Relaxed structures: amorphous Si23Ge5Te72

A learned potential made each cell by melting and quenching, and DFT then relaxed it at 0 K.

A cell of the glass, with its volume free (5 Ge, 23 Si and 72 Te atoms), relaxed in r2SCAN+rVV10:
100
Lattice="15.4043 0 0 0 15.4043 0 0 0 15.4043" pbc="T T T"
Te 8.527 6.499 0.329
Te 10.306 4.35 0.835
Te 12.064 12.52 0.821
Si 12.65 14.996 0.779
Te 1.92 6.55 0.885
Te 6.859 1.618 1.149
Ge 4.7 3.095 1.069
Ge 0.139 9.74 1.394
Te 10.64 0.823 1.634
Te 2.754 9.501 1.698
Te 15.239 12.299 1.704
Te 2.253 2.6 1.948
Te 14.842 0.246 1.96
Te 2.581 12.365 2.298
Si 7.459 5.826 2.498
Te 5.049 5.127 2.646
Te 14.457 4.128 2.862
Si 0.336 6.292 2.887
Te 14.108 8.211 2.98
Te 7.718 13.564 3.124
Te 9.59 10.579 3.321
Ge 11.281 12.57 3.341
Ge 6.423 0.407 3.371
Te 9.224 4.294 3.471
Si 9.996 14.653 3.538
Te 3.891 0.026 3.638
Te 6.829 7.928 3.822
Te 13.361 11.847 4.709
Te 5.279 11.633 4.76
Te 1.938 6.213 4.856
Te 12.965 0.715 5.211
Te 13.414 4.921 5.278
Te 10.693 7.411 5.452
Si 4.235 13.814 5.538
Te 10.123 0.705 5.603
Si 10.086 9.867 5.719
Te 7.074 1.241 5.812
Si 8.208 7.399 5.847
Te 3.61 9.873 6.136
Te 1.788 13.622 6.121
Si 0.325 4.908 6.308
Te 0.179 9.565 6.445
Te 1.324 2.609 6.498
Si 11.863 11.167 6.606
Te 7.937 5.029 6.712
Te 5.197 4.557 6.981
Te 7.944 9.59 7.106
Si 5.672 14.904 7.065
Si 1.817 11.325 7.181
Si 13.236 0.818 7.702
Te 11.016 13.082 7.924
Te 13.307 9.672 8.041
Te 7.254 13.23 8.147
Si 15.123 2.022 8.377
Te 4.029 0.682 8.551
Te 11.945 4.542 8.588
Te 0.237 6.046 8.56
Te 11.285 1.879 8.949
Si 5.219 2.888 8.926
Te 13.559 14.084 9.024
Si 14.31 4.044 9.322
Te 3.883 8.079 9.614
Te 1.706 12.067 9.559
Te 7.586 2.514 9.726
Te 9.649 8.402 10.042
Te 0.557 0.486 10.128
Te 5.635 12.107 10.164
Te 3.506 3.858 10.492
Te 0.446 9.903 10.664
Te 9.708 11.174 10.651
Te 5.174 6.043 10.932
Te 9.055 14.332 10.975
Te 13.349 7.542 11.337
Si 2.537 8.861 11.627
Te 14.371 3.488 11.799
Si 6.814 13.513 11.918
Si 10.954 7.79 12.133
Si 7.184 1.803 12.158
Te 7.203 8.252 12.372
Te 1.73 6.581 12.489
Te 5.34 0.084 12.563
Te 10.449 5.326 12.602
Si 12.995 5.428 12.638
Si 8.68 10.292 12.823
Te 3.539 10.892 12.826
Te 9.331 0.801 13.024
Te 6.944 3.895 13.547
Te 13.177 0.398 13.844
Te 1.321 14.017 13.834
Te 4.219 3.51 13.958
Te 10.704 9.409 14.092
Te 7.409 12.15 14.065
Te 14.984 9.535 14.298
Si 0.205 7.121 14.447
Te 5.863 8.1 14.823
Si 0.069 0.543 14.934
Te 1.054 2.911 14.877
Te 13.524 5.767 15.06
Ge 4.937 10.615 15.113
Te 3.517 13.918 15.399

A cell of the glass, with its volume free (5 Ge, 23 Si and 72 Te atoms), relaxed in r2SCAN+rVV10:
100
Lattice="15.354 0 0 0 15.354 0 0 0 15.354" pbc="T T T"
Si 13.346 0.678 0.057
Si 9.812 1.488 0.446
Si 6.745 14.654 0.554
Te 0.243 1.61 0.662
Te 10.161 5.817 0.741
Te 12.841 8.868 0.753
Te 8.801 11.414 0.94
Te 1.13 5.411 1.148
Te 4.512 0.27 1.231
Si 3.23 13.426 1.198
Si 10.429 14.736 1.155
Te 5.71 4.225 1.899
Te 7.447 8.215 2.094
Te 12.629 15.099 2.314
Te 4.779 11.783 2.42
Te 1.052 13.897 2.41
Te 9.67 2.791 2.636
Te 3.527 8.137 2.647
Te 8.395 14.082 2.552
Si 9.705 7.31 2.715
Si 11.459 8.912 2.909
Te 7.066 2.189 3.198
Si 2.49 5.904 3.208
Te 10.635 11.179 3.437
Te 13.182 4.1 3.491
Te 0.816 11.518 3.768
Si 4.311 4.648 3.947
Te 1.154 2.071 4.395
Te 7.02 9.679 4.418
Ge 3.26 11.831 4.622
Te 13.069 8.211 4.708
Te 9.426 6.016 4.828
Si 4.917 8.29 4.754
Ge 11.997 5.853 5.032
Si 15.087 4.024 5.151
Te 1.028 6.195 5.27
Te 6.15 14.498 5.407
Te 3.605 2.718 5.479
Te 5.446 6.047 5.76
Te 10.575 14.509 5.839
Te 3.412 14.128 5.975
Te 3.256 9.599 6.185
Te 10.799 1.84 6.629
Te 12.632 11.171 6.783
Te 6.887 1.384 6.852
Te 8.331 11.696 7.12
Si 14.086 3.718 7.284
Te 14.327 14.977 7.421
Si 12.215 13.567 7.538
Te 12.085 5.253 7.551
Si 13.013 1.711 7.846
Te 1.094 12.221 7.759
Te 0.03 8.401 8.434
Te 3.229 0.785 8.482
Si 14.459 10.786 8.511
Te 7.861 9.516 8.739
Te 0.541 4.238 8.913
Si 7.346 15.346 8.937
Te 4.124 9.958 9.037
Si 8.627 13.391 8.98
Te 4 3.338 9.241
Te 8.255 3.628 9.203
Te 11.038 13.617 9.793
Te 10.358 9.151 9.872
Te 5.251 14.379 9.941
Si 1.903 9.08 10.033
Te 1.745 13.226 10.234
Te 12.601 2.094 10.336
Te 6.193 6.632 10.294
Te 8.742 1.31 10.597
Si 14.911 2.952 10.867
Te 13.77 11.129 10.896
Si 6.84 4.326 11.198
Te 7.555 13.019 11.208
Ge 1.001 10.989 11.315
Te 2.275 6.965 11.374
Te 9.288 6.751 11.674
Te 1.313 1.351 11.845
Te 4.861 2.902 11.812
Te 4.918 10.111 11.9
Si 4.64 7.621 12.087
Te 10.261 10.834 12.066
Te 11.922 6.896 12.644
Te 14.493 4.304 12.972
Te 8.222 4.608 13.271
Te 13.34 14.367 13.454
Ge 1.098 11.364 13.761
Si 0.939 2.795 13.876
Te 2.943 13.201 14.034
Te 8.956 9.27 14.054
Te 7.717 1.159 14.462
Te 11.737 2.448 14.471
Te 5.167 7.177 14.483
Te 2.874 4.286 14.555
Ge 4.165 9.751 14.638
Te 14.1 11.998 14.684
Te 10.684 12.949 14.738
Si 11.024 7.799 14.785
Te 6.449 12.448 14.752
Te 1.583 9.114 14.888

A cell of the glass, with its volume free (5 Ge, 23 Si and 72 Te atoms), relaxed in r2SCAN+rVV10:
100
Lattice="15.237 0 0 0 15.237 0 0 0 15.237" pbc="T T T"
Si 15.226 7.419 0.018
Te 7.236 9.166 0.071
Te 3.504 14.451 0.242
Te 14.523 3.794 0.673
Si 13.055 8.04 0.694
Te 6.702 4.747 0.911
Si 5.97 11.198 0.895
Te 1.792 1.261 0.999
Te 3.529 10.586 1.193
Te 13.118 10.471 1.323
Te 7.155 0.655 1.548
Te 10.351 10.211 1.564
Ge 3.919 2.944 1.659
Ge 3.145 5.485 1.668
Te 10.339 3.454 1.878
Te 9.519 14.446 1.869
Te 13.273 0.604 2.164
Si 3.195 12.871 2.207
Si 7.842 2.99 2.28
Te 0.967 6.937 2.269
Te 12.212 6.692 2.63
Si 10.89 1.121 2.821
Te 0.813 13.209 2.977
Te 6.838 11.662 3.211
Te 4.935 6.482 3.395
Si 10.651 8.521 3.452
Te 2.986 1.804 3.928
Te 8.383 7.54 3.959
Te 4.729 13.213 4.18
Te 0.54 10.824 4.348
Te 0.519 3.792 4.457
Te 7.402 3.444 4.716
Te 3.178 8.278 4.695
Te 10.586 13.341 5.007
Si 10.515 0.641 5.082
Te 11.766 9.62 5.448
Te 8.098 0.925 5.639
Te 14.103 5.87 5.572
Te 14.058 14.942 5.724
Te 3.855 3.157 6.338
Si 8.907 7.287 6.409
Te 12.297 1.7 6.614
Si 1.371 2.651 6.56
Te 1.296 0.123 6.932
Te 0.544 11.902 6.891
Si 9.833 9.319 7.085
Te 10.455 5.425 7.199
Te 7.932 11.007 7.153
Te 3.402 8.347 7.422
Te 11.572 12.922 7.649
Si 15.066 5.593 7.812
Te 6.849 6.877 7.813
Te 4.76 0.486 7.915
Te 14.627 9.289 8.075
Te 3.213 11.913 8.055
Te 2.317 5.933 8.39
Te 15.212 3.203 8.592
Si 9.338 12.367 8.759
Si 8.6 5.439 8.929
Te 7.746 2.986 9.006
Te 13.657 6.855 9.432
Te 10.737 8.922 9.426
Te 11.728 0.638 9.499
Te 5.597 13.479 9.531
Te 8.222 14.452 9.558
Te 14.356 12.901 10.042
Te 11.734 3.346 10.134
Si 0.076 10.56 10.173
Te 3.879 1.691 10.262
Si 2.411 10.904 10.282
Ge 1.124 7.378 10.544
Si 9.416 10.787 10.501
Si 5.888 3.151 10.783
Te 3.64 8.84 10.893
Te 5.185 5.588 11.005
Te 7.047 10.079 11.089
Te 9.086 5.92 11.348
Ge 9.354 3.244 11.376
Te 0.374 0.957 11.872
Te 1.118 4.913 12.069
Te 14.176 9.394 12.127
Si 0.49 13.655 12.052
Te 2.735 12.525 12.2
Te 11.429 15.217 12.38
Te 10.215 11.379 12.84
Te 6.935 2.368 12.939
Te 12.547 5.505 12.87
Ge 3.653 4.978 13.003
Si 13.741 0.338 13.438
Si 7.79 10.818 13.388
Te 4.141 2.464 13.543
Si 14.789 5.48 14.011
Te 11.4 7.804 14
Te 0.934 9.486 14.113
Te 6.567 12.859 14.294
Te 14.559 13.353 14.271
Te 10.67 2.068 14.369
Te 3.956 6.82 14.75
Te 9.034 6.038 15.138
Si 13.073 1.809 15.156

A cell of the glass, with its volume free (5 Ge, 23 Si and 72 Te atoms), relaxed in r2SCAN+rVV10:
100
Lattice="15.3453 0 0 0 15.3453 0 0 0 15.3453" pbc="T T T"
Si 7.533 9.348 0.008
Te 0.863 10.849 0.029
Te 3.103 12.467 0.257
Te 4.916 5.278 0.381
Ge 10.669 2.329 0.474
Te 8.649 7.148 0.558
Te 13.836 12.198 0.792
Te 5.126 1.298 1.037
Si 12.248 3.949 1.32
Te 13.646 8.137 1.498
Te 10.497 12.984 1.468
Si 6.646 6.366 1.877
Te 6.568 10.467 2.051
Te 14.247 2.678 2.179
Si 4.973 3.537 2.216
Te 9.34 1.35 2.509
Si 13.245 10.449 2.542
Si 5.827 8.258 3.047
Te 5.968 14.919 3.001
Te 11.052 5.288 3.081
Te 3.286 7.976 3.142
Te 1.761 15.276 3.126
Te 10.85 10.787 3.216
Si 10.541 14.643 3.349
Te 2.78 3.976 3.417
Te 7.001 4.441 3.491
Si 12.935 6.903 3.599
Te 3.191 11.571 3.731
Si 3.746 14.022 3.975
Te 12.869 14.986 4.21
Te 14.735 10.118 4.535
Si 2.371 1.84 4.671
Ge 14.065 3.385 4.722
Te 14.878 5.848 4.828
Te 8.999 13.703 5.13
Te 6.912 8.298 5.317
Te 12.013 8.472 5.377
Te 3.013 7.192 5.779
Si 4.01 11.046 6.048
Te 0.426 2.176 6.229
Te 10.081 6.425 6.234
Te 11.999 3.087 6.295
Te 13.824 12.377 6.252
Si 3.928 14.352 6.277
Si 12.016 0.539 6.406
Te 4.197 1.503 6.44
Si 4.753 8.861 6.449
Te 8.43 2.26 6.709
Si 9.732 0.08 6.819
Te 5.734 12.69 6.911
Te 6.178 5.002 7.389
Te 1.885 13.939 7.67
Te 0.125 8.748 7.921
Te 2.262 11.171 7.934
Te 8.963 7.961 8.19
Si 14.046 10.867 8.267
Te 13.098 14.629 8.297
Te 13.42 6.853 8.709
Te 11.612 10.401 8.689
Te 2.253 4.626 8.753
Te 6.78 2.094 8.915
Te 5.073 8.939 8.95
Te 9.841 14.389 9.156
Ge 5.772 6.405 9.412
Te 7.064 14.708 9.563
Te 10.487 4.038 9.701
Ge 9.509 6.43 10.213
Si 12.486 8.722 10.299
Te 14.927 11.986 10.359
Si 3.772 5.697 10.475
Te 0.083 1.634 10.637
Si 0.816 4.045 10.731
Te 7.662 11.351 11.097
Te 14.346 5.757 11.338
Te 8.792 2.767 11.413
Te 7.312 6.483 11.539
Te 2.678 7.768 11.502
Te 3.562 11.667 11.539
Te 14.221 9.734 11.856
Te 10.982 7.714 11.981
Te 11.102 0.118 12.124
Te 4.514 3.986 12.157
Te 11.6 12.72 12.168
Te 3.802 0.223 12.463
Si 1.385 0.902 12.725
Te 13.174 3.51 12.843
Ge 2.018 4.231 12.841
Si 5.749 11.315 12.777
Si 9.212 12.285 12.896
Si 2.783 13.387 13.251
Te 0.324 14.046 13.314
Te 8.31 14.526 13.63
Te 1.555 6.614 13.774
Te 5.567 9.004 13.787
Te 8.93 3.399 14.26
Te 12.52 0.913 14.534
Te 9.683 10.436 14.55
Te 1.271 2.559 14.638
Te 6.214 12.952 14.692
Te 12.699 5.533 14.759

A cell of the glass, with its volume free (5 Ge, 23 Si and 72 Te atoms), relaxed in r2SCAN+rVV10:
100
Lattice="15.2785 0 0 0 15.2785 0 0 0 15.2785" pbc="T T T"
Te 7.383 2.211 0.092
Te 3.725 7.98 0.09
Te 13.093 2.077 0.164
Te 14.702 12.233 0.251
Si 1.43 8.488 1.049
Si 9.277 5.651 1.14
Te 4.459 15.202 1.226
Te 0.258 14.54 1.603
Te 13.269 4.413 1.84
Te 7.872 7.559 2.056
Te 12.049 14.488 2.148
Te 3.386 12.648 2.151
Te 5.892 11.458 2.263
Te 1.024 2.167 2.424
Te 0.933 6.4 2.418
Si 7.377 3.115 2.464
Te 5.353 4.659 2.48
Te 9.579 10.96 2.529
Te 9.3 14.733 2.469
Te 9.729 3.924 2.895
Te 1.462 10.156 2.99
Si 3.251 1.156 3.132
Si 9.466 8.703 3.667
Te 11.781 7.669 3.932
Si 4.631 2.824 4.018
Si 2.038 7.906 4.093
Si 9.061 12.83 4.146
Te 6.832 1.602 4.447
Te 4.488 7.608 4.456
Te 13.662 4.003 4.639
Te 6.557 12.836 4.616
Si 15.234 2.029 4.736
Te 2.836 14.827 5.015
Te 14 15.14 5.207
Te 4.201 10.046 5.844
Te 3.408 3.878 5.926
Ge 1.905 1.745 6.137
Te 8.68 8.697 6.069
Te 0.766 7.649 6.224
Te 10.386 12.953 6.234
Te 7.434 4.331 6.302
Si 11.124 8.011 6.34
Te 10.765 2.069 6.694
Si 12.963 0.999 7.236
Te 7.944 14.326 7.322
Si 2.366 9.226 7.406
Te 5.404 0.681 7.637
Te 12.478 9.78 7.577
Te 11.441 6.046 7.929
Te 4.535 12.501 7.907
Te 14.345 3.021 8.006
Si 6.542 2.784 8.105
Te 0.913 11.208 8.124
Si 9.468 0.753 8.421
Te 6.945 6.214 8.414
Te 1.241 1.406 8.622
Te 6.356 10.738 9.058
Te 13.064 14.538 9.06
Te 4.971 4.4 9.272
Si 11.651 8.175 9.304
Te 3.291 8.038 9.397
Te 8.284 2.404 9.886
Te 9.28 8.866 9.925
Si 10.752 14.856 10.035
Te 2.998 13.493 10.085
Te 0.099 8.005 10.291
Te 10.108 12.386 10.256
Ge 1.154 10.516 10.611
Te 1.593 4.565 10.984
Te 12.454 3.421 11.344
Te 8.799 6.508 11.254
Si 5.535 11.292 11.366
Te 12.797 8.214 11.511
Te 14.596 12.025 11.63
Te 5.298 13.802 11.582
Te 4.988 2.334 11.694
Ge 3.342 10.081 11.804
Si 10.631 0.368 12.299
Te 4.986 6.281 12.315
Si 1.155 6.711 12.285
Si 3.544 4.181 12.564
Si 9.276 12.22 12.639
Te 10.343 2.806 12.931
Si 3.134 7.905 12.923
Te 1.413 15.209 12.858
Te 7.275 10.675 13.125
Te 12.938 15 13.195
Te 14.601 3.097 13.32
Si 0.888 12.816 13.429
Te 8.721 14.511 13.517
Te 9.394 7.79 13.703
Ge 3.686 1.036 13.925
Te 14.858 6.129 14.13
Te 2.876 11.491 14.067
Te 11.01 11.127 14.155
Te 7.595 4.895 14.628
Te 15.025 8.978 14.553
Te 2.722 3.407 14.794
Ge 12.264 13.255 15.063
Te 11.342 6.428 15.2

A cell of the glass, with its volume free (5 Ge, 23 Si and 72 Te atoms), relaxed in r2SCAN+rVV10:
100
Lattice="15.2014 0 0 0 15.2014 0 0 0 15.2014" pbc="T T T"
Si 2.458 14.444 0.066
Si 11.436 11.373 0.495
Te 11.246 0.063 0.553
Te 12.949 6.172 0.577
Te 15.075 2.617 1.239
Si 6.285 15.146 1.639
Te 1.658 4.742 1.767
Te 3.668 7.51 1.798
Te 9.273 11.767 1.845
Si 4.654 1.652 1.884
Te 13.45 11.646 1.921
Te 8.113 6.502 1.976
Te 5.953 3.828 2.11
Si 13.309 4.192 2.077
Te 5.208 12.92 2.194
Si 2.923 14.021 2.379
Si 9.97 14.127 2.424
Te 11.178 2.992 2.69
Te 13.662 7.825 2.895
Te 8.154 0.428 3.294
Te 13.729 14.957 3.391
Te 10.795 7.925 3.571
Te 3.094 0.95 3.706
Te 6.527 9.542 3.72
Te 2.001 8.545 3.772
Ge 11.719 11.033 3.946
Te 1.354 12.728 3.907
Si 14.032 5.412 3.976
Ge 7.222 7.065 4.441
Te 1.208 4.891 4.506
Te 11.461 13.899 4.57
Te 4.951 5.353 4.665
Te 3.191 10.838 4.713
Si 11.939 2.888 5.11
Te 8.761 4.483 5.223
Te 14.091 10.079 5.197
Te 14.064 1.552 5.473
Te 6.063 12.976 5.925
Te 12.601 5.177 6.009
Si 6.983 10.576 5.963
Si 10.469 8.599 6.08
Te 6.092 1.665 6.192
Te 9.854 2.088 6.32
Si 6.505 4.142 6.284
Te 9.503 10.946 6.353
Te 12.762 8.687 7.172
Te 2.052 0.975 7.591
Te 5.799 9.345 7.746
Te 9.472 7.057 7.785
Te 12.965 12.331 8.048
Te 9.194 14.229 7.956
Si 4.476 1.547 8.121
Si 6.804 13.395 8.317
Te 13.154 15.102 8.391
Te 2.338 4.902 8.57
Te 6.375 5.108 8.635
Te 0.696 9.52 8.888
Te 13.874 3.175 9.086
Si 1.171 2.761 9.187
Si 4.415 3.643 9.217
Te 10.407 3.725 9.621
Ge 10.441 8.827 9.627
Te 6.957 11.219 9.643
Te 5.409 15.016 9.747
Si 14.676 11.584 9.775
Te 8.216 2.217 10.395
Te 1.132 13.405 10.36
Ge 9.389 15.054 10.418
Te 12.342 7.149 10.823
Te 12.046 15.047 10.983
Te 3.822 9.23 11.124
Si 1.327 8.884 11.255
Ge 13.898 1.984 11.482
Te 8.473 8.432 11.469
Te 1.58 2.111 11.629
Te 4.381 3.022 11.638
Si 11.202 5.081 11.61
Te 8.004 13.254 11.741
Te 13.345 10.797 11.803
Te 0.273 6.632 11.865
Te 9.581 10.736 12.722
Si 0.44 10.429 12.787
Si 1.3 12.613 12.752
Te 9.21 5.635 13.098
Te 12.765 3.766 13.159
Si 4.309 8.724 13.537
Te 2.349 5.8 13.608
Te 3.666 12.893 13.629
Te 5.388 6.444 13.793
Te 11.461 13.171 13.92
Te 9.751 3.144 14.345
Te 7.058 0.094 14.435
Te 0.088 14.152 14.404
Te 11.369 9.2 14.497
Te 6.929 2.898 14.593
Te 5.888 10.292 14.719
Si 2.491 8.061 14.81
Te 7.66 8.097 14.841
Te 3.275 1.627 14.951
Te 0.495 9.533 15.165
